Relaxed point defects in TlInSe2 (R-3m)

Each is one defect in a periodic cell, named by the atoms that it adds and removes. Nearby atoms may have rearranged, and its site needn't be the most stable one. Unless it was free, the lattice is the bulk crystal's, which may come from another functional.

One In vacancy (In15Se32Tl16, net moment 1 μB), relaxed in r2SCAN:
63
Lattice="8.0907 -4.6712 -7.6941 0 9.3423 -7.6941 0 0 23.0823" pbc="T T T"
Se 6.067 5.815 -13.087
In 6.086 3.497 -11.553
Se 8.087 4.672 -9.998
Tl 4.199 2.362 -7.895
Tl 7.986 2.354 -7.67
Tl 2.099 5.813 -7.658
Tl 6.182 5.641 -7.317
Se 7.982 -0.082 -5.492
Se 3.942 -0.05 -5.414
Se 0.081 7 -5.344
Se 2.205 3.512 -5.243
Se 4.119 6.882 -5.187
Se 6.488 3.453 -4.788
In 0.076 4.65 -3.869
In 5.912 0.897 -3.847
In 2.043 8.154 -3.741
In 4.112 4.64 -3.526
Se 7.837 2.674 -2.906
Se 6.076 -1.282 -2.28
Se 4.029 2.2 -2.202
Se 1.993 5.838 -2.162
Tl 1.97 3.413 0
Tl 6.137 3.422 -0.024
Tl 4.068 -0.13 0.093
Tl 8.036 0.146 0.201
Se 8.056 -2.113 2.236
Se 4.059 4.645 2.162
Se 2.053 1.099 2.347
Se 6.002 1.175 2.408
In 1.962 5.881 3.526
In 6.04 5.846 3.741
In 0.002 2.289 3.825
In 6.094 -1.167 3.942
In 8.076 2.348 3.859
In 3.989 2.39 3.869
Se 1.938 3.666 5.243
Se 3.9 7.008 5.187
Se 6.021 3.57 5.344
Se 4.022 0.061 5.451
Se 5.981 -3.371 5.706
Tl 1.794 8.174 7.317
Tl 4.086 -2.265 7.694
Tl 6.1 1.223 7.694
Tl 1.961 1.301 7.715
Tl 3.984 4.725 7.658
Tl 8.087 4.666 7.694
Se 2.181 -1.177 9.682
Se 6.133 -1.157 9.938
Se 4.057 2.368 9.974
Se 2.02 5.86 10.037
Se 0.003 9.339 9.998
In 4.033 0.023 11.446
In 2.024 3.505 11.541
In 4.031 6.982 11.541
Se 8.016 -2.344 13.041
Se 6.107 1.114 12.98
Se 4.065 4.679 13.046
Se 0.022 4.697 13.108
Se 2.003 8.162 13.087
Se 2.233 1.249 13.153
Tl 5.944 -1.213 15.296
Tl 0.146 2.349 15.367
In 1.981 1.146 19.257
